Relaxed point defects in CaO2 (I4/mcm)

Each is one defect in a periodic cell, named by the atoms that it adds and removes. Nearby atoms may have rearranged, and its site needn't be the most stable one. Unless it was free, the lattice is the bulk crystal's, which may come from another functional.

Ca in place of one O atom (Ca25O47, charge +2), loosely relaxed in r2SCAN+rVV10:
72
Lattice="0 9.4531 0 2.3633 2.3633 9.0923 9.4531 4.7265 0" pbc="T T T"
O 2.664 3.968 0.088
O 1.597 5.028 0.083
O 7.813 8.824 0.079
O 2.92 9.098 0.104
O 6.779 9.942 0.094
O 1.803 10.132 0.052
Ca 0.702 3.065 1.059
Ca 9.415 14.159 1.447
Ca 4.616 4.805 1.51
Ca 7.115 6.943 1.461
Ca 2.378 7.162 1.544
Ca 4.949 9.233 1.5
Ca 6.881 12.002 1.466
Ca 3.12 1.96 1.553
Ca 9.105 10.198 1.582
O 1.776 4.205 2.95
O 5.168 11.284 2.941
O 8.869 12.3 2.929
O 6.523 4.239 3.021
O 7.631 5.239 3.01
O 2.829 5.269 2.992
O 5.259 6.549 2.997
O 9.998 6.545 2.966
O 4.205 7.605 3.025
O 8.926 7.608 2.972
O 1.816 8.907 3.036
O 4.247 2.99 3.136
O 6.577 8.87 3.073
O 2.931 9.881 3.13
O 7.511 10.019 3.124
O 10.032 11.391 3.157
Ca 2.345 2.38 4.532
Ca 4.722 4.787 4.543
Ca 7.101 7.08 4.524
Ca 9.461 9.446 4.545
Ca 7.054 11.832 4.53
Ca 9.452 14.16 4.502
Ca 2.393 7.114 4.556
Ca 4.74 9.44 4.564
O 2.909 4.204 6.034
O 1.851 5.263 6.037
O 6.573 5.261 6.03
O 8.912 6.57 6.004
O 9.979 7.615 6.015
O 7.623 8.918 6.049
O 1.82 9.995 6.025
O 8.943 11.269 6.038
O 5.287 12.313 6.034
O 9.953 12.371 6.03
O 7.616 13.645 6.006
O 4.185 6.554 6.118
O 5.233 7.622 6.096
O 2.888 8.95 6.054
O 6.557 9.967 6.052
O 4.196 11.292 6.057
Ca 4.824 4.626 7.46
Ca 7.071 7.118 7.523
Ca 2.277 7.176 7.464
Ca 4.704 9.503 7.548
Ca 7.174 11.732 7.504
Ca 9.388 14.238 7.506
Ca 2.331 2.398 7.567
Ca 9.527 9.385 7.574
O 6.768 13.515 8.891
O 11.256 13.83 8.891
O 7.539 5.322 9.044
O 11.286 8.879 9.017
O 7.585 9.903 9.041
O 9.901 6.533 9.053
O 8.827 7.567 9.078
O 6.461 8.911 9.065
O 2.965 10.018 9.074

Ca in place of one O atom (Ca25O47, charge +1, atomic moments summing to 0.9 μB), loosely relaxed in r2SCAN+rVV10:
72
Lattice="0 9.4531 0 2.3633 2.3633 9.0923 9.4531 4.7265 0" pbc="T T T"
O 8.139 8.566 0.043
O 1.861 10.063 0.04
O 2.626 4.012 0.078
O 1.597 5.114 0.096
O 2.995 9.047 0.098
O 6.637 10.216 0.175
Ca 0.655 3.148 1.055
Ca 7.152 6.942 1.449
Ca 9.449 14.123 1.447
Ca 4.569 4.827 1.503
Ca 2.336 7.104 1.513
Ca 4.98 9.257 1.487
Ca 8.777 10.185 1.472
Ca 6.771 12.102 1.477
Ca 3.041 1.956 1.586
O 8.835 12.273 2.916
O 1.828 4.147 2.981
O 7.64 5.238 3.021
O 2.832 5.253 3.016
O 5.258 6.544 2.993
O 10.022 6.537 2.963
O 4.19 7.589 3.006
O 8.933 7.581 3
O 1.801 8.872 3.03
O 5.154 11.265 2.969
O 9.976 11.309 3.044
O 4.249 2.988 3.132
O 6.507 4.269 3.079
O 6.569 8.827 3.101
O 2.917 9.846 3.145
O 7.476 9.985 3.251
Ca 2.359 2.365 4.543
Ca 2.361 7.098 4.527
Ca 7.107 7.063 4.532
Ca 9.471 9.438 4.513
Ca 9.449 14.164 4.507
Ca 4.715 4.789 4.555
Ca 4.756 9.421 4.558
Ca 7.053 11.83 4.568
O 2.907 4.192 6.022
O 1.862 5.265 6.019
O 6.562 5.268 6.039
O 8.92 6.565 6.01
O 9.988 7.61 6.011
O 2.906 8.957 6.017
O 1.819 9.982 5.996
O 4.217 11.287 6.039
O 8.951 11.269 6.031
O 9.958 12.375 6.002
O 7.614 13.66 6.016
O 4.181 6.569 6.096
O 5.242 7.624 6.091
O 7.645 8.927 6.06
O 6.583 9.982 6.088
O 5.291 12.326 6.052
Ca 2.35 2.345 7.548
Ca 4.773 4.641 7.476
Ca 7.085 7.139 7.518
Ca 2.293 7.218 7.459
Ca 4.749 9.524 7.543
Ca 9.374 14.213 7.549
Ca 9.593 9.395 7.587
Ca 7.236 11.798 7.579
O 11.315 13.894 8.836
O 6.621 13.644 8.864
O 7.455 5.4 9.032
O 9.897 6.523 9.037
O 11.403 8.724 9.043
O 7.633 9.898 9.044
O 3.026 10.067 9.025
O 8.841 7.574 9.091
O 6.496 8.918 9.06

O in place of one Ca atom (Ca23O49, charge -2), relaxed in r2SCAN+rVV10:
72
Lattice="0 9.4531 0 2.3633 2.3633 9.0923 9.4531 4.7265 0" pbc="T T T"
O 2.855 4.171 0.009
O 1.832 5.269 0.012
O 4.163 6.576 0.01
O 5.279 7.586 0.014
O 7.551 8.916 0.004
O 6.544 10.031 0.002
O 4.141 11.272 0.005
O 1.177 9.75 0.925
Ca 4.59 4.756 1.518
Ca 7.208 6.92 1.514
Ca 4.822 9.444 1.525
Ca 9.442 9.453 1.515
Ca 7.18 11.967 1.491
Ca 2.213 2.239 1.602
Ca 2.084 7.404 1.557
O 4.156 2.874 3.047
O 2.853 5.29 3.043
O 5.241 6.562 3.028
O 4.177 7.619 3.031
O 6.56 8.9 3.033
O 7.589 9.992 3.025
O 5.261 11.307 3.027
O 1.839 4.184 3.065
O 6.479 4.187 3.06
O 7.51 5.26 3.124
O 8.881 7.668 3.075
O 2.948 10.008 3.139
O 9.972 11.241 3.083
O 8.891 12.267 3.094
O 9.987 6.685 3.217
O 1.971 8.914 3.329
Ca 9.438 14.182 4.316
Ca 4.701 4.709 4.532
Ca 7.065 7.087 4.544
Ca 7.062 11.807 4.528
Ca 2.381 7.058 4.578
Ca 9.448 9.429 4.551
Ca 4.705 9.453 4.556
Ca 2.359 2.358 4.69
O 8.893 6.568 6.05
O 8.906 11.271 6.042
O 9.964 12.331 6.035
O 7.604 13.648 6.029
O 2.895 4.2 6.117
O 1.827 5.25 6.064
O 6.546 5.254 6.061
O 4.199 6.552 6.067
O 5.262 7.603 6.059
O 9.96 7.62 6.126
O 2.892 8.9 6.096
O 7.594 8.913 6.052
O 1.838 9.967 6.108
O 6.549 9.986 6.057
O 4.202 11.282 6.117
O 5.257 12.351 6.087
Ca 9.429 14.175 7.49
Ca 4.739 4.789 7.561
Ca 2.323 7.077 7.586
Ca 7.096 7.082 7.591
Ca 4.726 9.389 7.57
Ca 9.404 9.47 7.559
Ca 7.144 11.833 7.551
Ca 2.289 2.356 7.895
O 11.198 9.105 8.931
O 2.867 9.807 8.934
O 4.391 12.261 8.876
O 2.913 5.286 9.047
O 9.827 6.52 8.989
O 5.406 11.2 8.961
O 11.207 13.561 9.031
O 7.574 5.236 9.086
O 8.846 7.632 9.056

O in place of one Ca atom (Ca23O49, charge -4), loosely relaxed in r2SCAN+rVV10:
72
Lattice="0 9.4531 0 2.3633 2.3633 9.0923 9.4531 4.7265 0" pbc="T T T"
O 2.933 4.142 0.004
O 1.923 5.253 0.014
O 4.185 6.581 0.001
O 5.304 7.587 0.008
O 5.253 2.853 0.052
O 4.183 11.267 0.09
Ca 7.459 12.315 1.361
Ca 4.631 4.711 1.522
O 8.733 4.741 1.484
Ca 2.347 7.21 1.515
Ca 4.969 9.478 1.512
Ca 9.4 9.479 1.497
Ca 2.328 2.258 1.588
Ca 7.484 6.569 1.564
O 1.928 4.224 3.035
O 2.946 5.33 3.033
O 5.273 6.595 3.015
O 4.215 7.655 3.002
O 7.584 10.011 3.046
O 10.09 11.181 3.042
O 4.133 2.86 3.105
O 6.417 4.11 3.065
O 8.902 7.705 3.059
O 2.027 8.867 3.1
O 6.583 8.899 3.078
O 2.954 10.022 3.101
O 5.253 11.311 3.069
O 10.119 6.864 3.16
O 8.91 12.044 3.229
O 7.175 5.255 3.573
Ca 9.388 14.234 3.613
Ca 2.388 7.105 4.549
Ca 4.697 9.49 4.533
Ca 9.466 9.47 4.524
Ca 7.058 11.795 4.536
Ca 4.773 4.746 4.56
Ca 7.03 7.184 4.572
Ca 2.346 2.378 4.786
O 8.881 6.571 5.839
O 1.855 5.282 6.003
O 9.888 7.668 6.005
O 9.998 12.26 6.01
O 2.936 4.251 6.063
O 4.226 6.563 6.071
O 5.278 7.626 6.087
O 2.943 8.87 6.073
O 7.602 8.944 6.075
O 1.898 9.934 6.075
O 6.544 10.001 6.066
O 4.212 11.267 6.127
O 8.896 11.256 6.076
O 5.262 12.33 6.084
O 7.519 13.592 6.107
O 6.509 5.228 6.214
Ca 9.436 14.135 7.254
Ca 4.715 4.681 7.618
Ca 7.166 7.017 7.588
Ca 2.366 7.061 7.576
Ca 4.767 9.433 7.564
Ca 9.43 9.486 7.56
Ca 7.09 11.831 7.619
Ca 2.293 2.323 8.428
O 9.541 6.505 8.492
O 11.291 9.244 8.814
O 8.819 7.673 9.003
O 3.042 9.731 9.007
O 9.947 11.302 9.048
O 8.977 12.451 9.01
O 11.287 13.6 8.981
O 2.996 5.384 9.09
O 5.36 11.258 9.09
O 4.38 12.371 9.083

O in place of one Ca atom (Ca23O49, charge -3, atomic moments summing to 0.8 μB), loosely relaxed in r2SCAN+rVV10:
72
Lattice="0 9.4531 0 2.3633 2.3633 9.0923 9.4531 4.7265 0" pbc="T T T"
O 0.619 3.001 0.01
O 2.894 4.162 0.017
O 1.881 5.269 0.001
O 4.139 11.263 0.041
Ca 4.648 4.724 1.511
O 9.182 5.164 1.544
Ca 7.458 6.78 1.47
Ca 2.267 7.211 1.515
Ca 4.843 9.405 1.522
Ca 9.458 9.498 1.517
Ca 7.183 11.922 1.454
Ca 2.236 2.197 1.624
O 1.927 4.228 3.034
O 2.928 5.345 2.996
O 5.31 6.566 3.007
O 4.23 7.605 3.026
O 6.604 8.871 3.02
O 7.599 9.994 3.022
O 5.275 11.283 3.026
O 4.154 2.838 3.059
O 6.424 4.099 3.062
O 8.904 7.687 3.101
O 2.049 8.852 3.119
O 2.979 10.003 3.118
O 10.019 11.219 3.07
O 8.875 12.165 3.096
O 7.372 5.212 3.206
O 10.13 6.915 3.369
Ca 9.497 14.238 3.887
Ca 4.716 4.73 4.536
Ca 7.064 7.092 4.549
Ca 9.493 9.405 4.543
Ca 4.745 9.452 4.54
Ca 7.093 11.799 4.544
Ca 2.395 7.091 4.556
Ca 2.408 2.384 4.813
O 1.853 5.277 5.967
O 8.903 6.596 6.021
O 7.596 8.915 6.041
O 1.861 9.931 6.043
O 8.898 11.266 6.04
O 9.977 12.301 6.002
O 7.583 13.635 6.025
O 2.937 4.256 6.07
O 6.531 5.245 6.081
O 4.224 6.556 6.067
O 5.279 7.618 6.065
O 2.923 8.876 6.061
O 6.553 9.988 6.06
O 4.238 11.265 6.131
O 5.27 12.347 6.068
O 9.967 7.643 6.181
Ca 9.441 14.158 7.341
Ca 9.377 9.508 7.525
Ca 4.736 4.719 7.598
Ca 2.337 7.029 7.565
Ca 7.1 7.054 7.578
Ca 4.721 9.429 7.56
Ca 7.078 11.845 7.585
Ca 2.267 2.378 8.262
O 11.264 9.312 8.68
O 9.676 6.425 8.892
O 8.843 7.639 9.028
O 2.94 9.778 9.002
O 4.343 12.366 9.047
O 11.24 13.571 9.003
O 7.587 5.203 9.082
O 6.528 8.938 9.08
O 7.643 9.945 9.079
O 5.318 11.249 9.068
O 9.921 11.295 9.083
O 8.914 12.411 9.075
